Relaxed point defects in CaSiO3 (C2/c)

Each is one defect in a periodic cell, named by the atoms that it adds and removes. Nearby atoms may have rearranged, and its site needn't be the most stable one. Unless it was free, the lattice is the bulk crystal's, which may come from another functional.

N in place of one O atom (Ca12NO35Si12, charge +1, atomic moments summing to 1.4 μB), loosely relaxed in r2SCAN:
60
Lattice="6.4129 -4.7661 -5.1262 -6.4129 -4.7661 5.1262 -8.7869 0 -5.2443" pbc="T T T"
O -4.069 -3.873 -8.699
O 0.49 -5.005 -7.724
O -1.979 -5.674 -6.94
Si -6.306 -5.665 -6.49
Si -0.451 -5.628 -6.455
Ca -3.392 -3.857 -6.511
O -4.757 -5.742 -6.085
O -4.857 -2.219 -6.095
O -7.194 -4.922 -5.275
O 2.926 -4.925 -5.21
O -0.217 -4.562 -5.165
O -2.603 -7.347 -4.39
O -7.663 -2.545 -4.404
N -7.645 -8.393 -4.284
O -2.649 -3.805 -4.349
Ca -9.184 -1 -3.964
Si -5.971 -8.722 -3.869
Ca -9.43 -6.483 -3.888
Ca -3.997 -5.659 -3.922
Si -6.971 -3.902 -3.945
Si -1.111 -3.889 -3.909
Ca -4 -1.908 -3.947
Ca 1.005 -6.622 -3.842
Si 3.161 -3.952 -3.843
O -5.424 -3.817 -3.537
O -10.632 -2.54 -3.474
O -5.388 -7.337 -3.418
O -0.437 -2.545 -3.413
O -11.082 -4.948 -2.682
O -7.863 -4.572 -2.679
O -0.922 -4.937 -2.584
O 2.274 -4.683 -2.618
O -8.341 -6.992 -1.925
O -3.29 -2.23 -1.791
O 1.773 -7.034 -1.651
O -3.372 -5.669 -1.723
Si -7.648 -5.654 -1.391
Si -11.959 -5.631 -1.412
Ca -9.753 -2.915 -1.38
Ca 0.2 -8.584 -1.34
Ca -4.639 -7.643 -1.257
Si -1.826 -5.578 -1.326
Ca -4.784 -3.834 -1.334
Ca 0.356 -2.919 -1.3
Si -2.606 -0.879 -1.329
O -6.113 -5.757 -0.944
O -1.063 -0.964 -0.891
O -1.18 -6.938 -0.822
O -6.223 -2.218 -0.831
O -8.547 -4.988 -0.124
O -11.67 -4.612 -0.071
O -1.613 -4.545 0.011
O -4.066 -3.796 0.849
O -3.908 -7.326 0.886
Si -8.336 -3.938 1.198
Ca -5.402 -5.685 1.258
Si -2.527 -3.874 1.259
O -6.794 -3.834 1.627
O -9.215 -4.613 2.464
O -4.735 -5.648 3.487

N in place of one O atom (Ca12NO35Si12, charge +3), loosely relaxed in r2SCAN:
60
Lattice="6.4129 -4.7661 -5.1262 -6.4129 -4.7661 5.1262 -8.7869 0 -5.2443" pbc="T T T"
O -4.106 -3.776 -8.599
O -2.015 -5.92 -6.939
Si -0.448 -5.839 -6.679
Ca -3.343 -3.837 -6.459
Si -6.289 -5.582 -6.437
O -4.991 -2.342 -6.097
O -4.738 -5.651 -6.017
O 3 -4.883 -5.166
N -0.543 -4.706 -5.207
O -7.129 -4.919 -5.146
O 0.025 -3.62 -5.042
O -7.836 -2.5 -4.515
O -7.762 -8.601 -4.21
O -2.862 -4.158 -4.202
O -2.226 -6.777 -4.1
Si -6.197 -8.806 -3.97
Ca -4.164 -1.796 -4.042
Ca -9.286 -0.921 -3.98
Si -7.124 -3.766 -3.907
Ca 1.482 -6.694 -3.785
Ca -9.111 -6.607 -3.774
Ca -4.672 -5.56 -3.775
Si -1.739 -5.208 -3.842
Si 3.149 -3.869 -3.789
O -5.356 -7.566 -3.449
O -5.62 -3.539 -3.388
O -10.709 -2.553 -3.4
O -5.958 -0.434 -2.753
O -11.043 -5.06 -2.69
O -8.001 -4.482 -2.678
O -2.689 -8.984 -2.56
O 2.256 -4.628 -2.57
O -0.854 -5.049 -2.476
O -3.281 -1.962 -1.985
O -3.269 -5.638 -1.744
O 1.872 -6.983 -1.588
O -8.496 -6.723 -1.471
Si -12.005 -5.73 -1.478
Ca -4.565 -3.692 -1.372
Si -2.551 -0.693 -1.379
Ca -4.46 -7.621 -1.347
Si -7.699 -5.36 -1.269
Ca -10.035 -2.893 -1.277
Ca 0.342 -2.918 -1.348
Ca 0.379 -8.575 -1.179
Si -1.765 -5.651 -1.148
O -6.12 -5.492 -0.99
O -1.013 -0.953 -1.014
O -6.091 -2.13 -0.666
O -1.192 -7.027 -0.64
O -11.776 -4.668 -0.161
O -1.476 -4.524 0.047
O -8.485 -4.436 -0.046
O -3.941 -3.904 0.788
O -4.054 -7.327 0.893
Ca -5.393 -5.577 1.181
Si -2.424 -3.957 1.303
Si -8.15 -3.587 1.35
O -6.615 -3.651 1.733
O -4.764 -5.733 3.342

N in place of one O atom (Ca12NO35Si12, charge +2, atomic moments summing to 0.8 μB), loosely relaxed in r2SCAN:
60
Lattice="6.4129 -4.7661 -5.1262 -6.4129 -4.7661 5.1262 -8.7869 0 -5.2443" pbc="T T T"
O -4.063 -3.811 -8.576
O 0.437 -5.212 -7.837
O -2.018 -5.921 -6.947
Si -0.453 -5.856 -6.6
Si -6.292 -5.585 -6.479
Ca -3.279 -3.861 -6.428
O -4.963 -2.343 -6.127
O -4.75 -5.659 -6.025
O -7.164 -4.963 -5.185
O 3.008 -4.835 -5.165
N -0.487 -4.776 -5.135
O 0.108 -3.612 -4.947
O -7.816 -2.537 -4.562
O -7.752 -8.593 -4.217
O -2.221 -6.733 -4.084
O -2.896 -4.133 -4.135
Ca -4.189 -1.844 -4.032
Ca -9.229 -0.924 -3.992
Si -6.198 -8.834 -3.929
Ca 1.365 -6.625 -3.891
Si -1.696 -5.137 -3.877
Si -7.116 -3.809 -3.945
Ca -9.135 -6.606 -3.764
Ca -4.611 -5.62 -3.775
Si 3.19 -3.833 -3.777
O -5.604 -3.618 -3.451
O -5.364 -7.587 -3.421
O -10.667 -2.536 -3.43
O -11.07 -4.998 -2.658
O -8 -4.49 -2.699
O -2.697 -8.961 -2.568
O 2.259 -4.579 -2.577
O -0.915 -5.01 -2.435
O -3.302 -1.928 -1.962
O 1.878 -6.969 -1.697
O -3.32 -5.704 -1.667
O -8.524 -6.692 -1.474
Si -12.008 -5.731 -1.467
Ca -4.551 -3.721 -1.409
Ca 0.306 -2.938 -1.387
Si -2.554 -0.656 -1.381
Ca -4.564 -7.651 -1.277
Si -7.706 -5.343 -1.269
Ca -9.989 -2.869 -1.32
Ca 0.41 -8.556 -1.198
Si -1.802 -5.672 -1.133
O -6.134 -5.497 -0.979
O -1.014 -0.93 -1.025
O -6.155 -2.317 -0.781
O -1.145 -7.021 -0.645
O -11.79 -4.706 -0.122
O -8.496 -4.4 -0.059
O -1.517 -4.549 0.073
O -3.964 -3.842 0.789
O -3.911 -7.236 0.922
Ca -5.372 -5.568 1.173
Si -2.45 -3.924 1.307
Si -8.162 -3.554 1.344
O -6.629 -3.647 1.731
O -4.768 -5.741 3.35

N in place of one O atom (Ca12NO35Si12, charge -1), loosely relaxed in r2SCAN:
60
Lattice="6.4129 -4.7661 -5.1262 -6.4129 -4.7661 5.1262 -8.7869 0 -5.2443" pbc="T T T"
O -4.058 -3.8 -8.656
O 0.42 -5.079 -7.847
O -2.019 -5.742 -6.935
Si -6.297 -5.619 -6.523
Si -0.464 -5.638 -6.471
Ca -3.34 -3.858 -6.457
O -4.762 -5.728 -6.074
O -4.815 -2.194 -6.02
O -7.198 -4.985 -5.245
O 2.988 -4.918 -5.151
N -0.159 -4.554 -5.197
O -7.73 -8.573 -4.378
O -2.608 -7.329 -4.357
O -7.672 -2.583 -4.448
O -2.694 -3.816 -4.264
Ca -9.13 -6.616 -3.959
Si -1.097 -3.897 -3.951
Ca -9.098 -0.918 -3.969
Si -6.188 -8.708 -3.945
Ca 0.909 -6.53 -3.937
Ca -4.064 -5.724 -3.862
Si -6.984 -3.917 -3.942
Ca -4.067 -1.875 -3.864
Si 3.183 -3.876 -3.833
O -5.442 -3.84 -3.516
O -10.572 -2.555 -3.502
O -5.516 -7.378 -3.398
O -0.502 -2.506 -3.398
O -11.035 -4.955 -2.66
O -7.883 -4.578 -2.682
O 2.296 -4.53 -2.56
O -0.903 -4.903 -2.536
O -8.353 -6.953 -1.838
O 1.792 -6.938 -1.81
O -3.349 -5.702 -1.704
O -3.284 -2.196 -1.718
Si -11.92 -5.624 -1.394
Si -7.668 -5.61 -1.352
Ca -9.761 -2.895 -1.375
Ca 0.368 -8.582 -1.318
Si -1.802 -5.612 -1.313
Ca -4.731 -3.85 -1.312
Ca 0.293 -2.933 -1.318
Si -2.571 -0.846 -1.294
Ca -4.926 -7.783 -1.21
O -6.129 -5.702 -0.922
O -6.255 -2.294 -0.935
O -1.02 -0.926 -0.902
O -1.103 -6.962 -0.845
O -8.562 -4.933 -0.104
O -11.706 -4.538 -0.114
O -1.58 -4.584 0.027
O -3.918 -7.295 0.821
O -4.026 -3.822 0.866
Si -8.337 -3.914 1.234
Ca -5.409 -5.688 1.265
Si -2.481 -3.902 1.274
O -6.793 -3.822 1.646
O -9.215 -4.617 2.481
O -4.681 -5.715 3.44

N in place of one O atom (Ca12NO35Si12, atomic moments summing to 0.7 μB), loosely relaxed in r2SCAN:
60
Lattice="6.4129 -4.7661 -5.1262 -6.4129 -4.7661 5.1262 -8.7869 0 -5.2443" pbc="T T T"
O -4.083 -3.819 -8.668
O 0.418 -5.068 -7.889
O -2.019 -5.743 -6.936
Si -0.467 -5.616 -6.554
Si -6.303 -5.635 -6.494
Ca -3.386 -3.849 -6.481
O -4.758 -5.716 -6.079
O -4.838 -2.196 -6.035
N -0.229 -4.429 -5.286
O -7.2 -4.982 -5.231
O 2.942 -4.961 -5.151
O -7.75 -8.581 -4.379
O -2.612 -7.334 -4.374
O -7.692 -2.586 -4.419
O -2.702 -3.81 -4.297
Si -6.198 -8.689 -3.989
Ca -9.118 -6.63 -3.952
Ca -9.13 -0.932 -3.967
Ca 1.095 -6.655 -3.853
Ca -4.069 -5.707 -3.891
Si -6.996 -3.92 -3.924
Si -1.149 -3.866 -3.883
Ca -4.083 -1.839 -3.899
Si 3.158 -3.908 -3.836
O -5.453 -3.817 -3.502
O -10.604 -2.561 -3.496
O -5.518 -7.365 -3.442
O -0.517 -2.498 -3.372
O -11.038 -4.988 -2.702
O -7.883 -4.588 -2.656
O -0.898 -4.941 -2.592
O 2.269 -4.592 -2.574
O -8.324 -6.992 -1.814
O -3.291 -2.2 -1.771
O 1.815 -6.989 -1.731
O -3.345 -5.696 -1.726
Si -11.933 -5.626 -1.424
Ca -9.824 -2.921 -1.366
Ca 0.327 -8.609 -1.304
Ca -4.752 -7.695 -1.308
Si -7.657 -5.632 -1.338
Si -1.796 -5.614 -1.329
Ca -4.737 -3.839 -1.331
Ca 0.322 -2.915 -1.292
Si -2.589 -0.858 -1.303
O -6.109 -5.706 -0.932
O -1.044 -0.944 -0.892
O -1.11 -6.959 -0.842
O -6.165 -2.141 -0.829
O -11.709 -4.525 -0.153
O -8.549 -4.963 -0.078
O -1.571 -4.555 -0.021
O -3.948 -7.331 0.815
O -4.02 -3.839 0.844
Si -8.328 -3.907 1.235
Si -2.47 -3.917 1.248
Ca -5.413 -5.698 1.252
O -6.779 -3.811 1.637
O -9.212 -4.576 2.507
O -4.697 -5.719 3.427
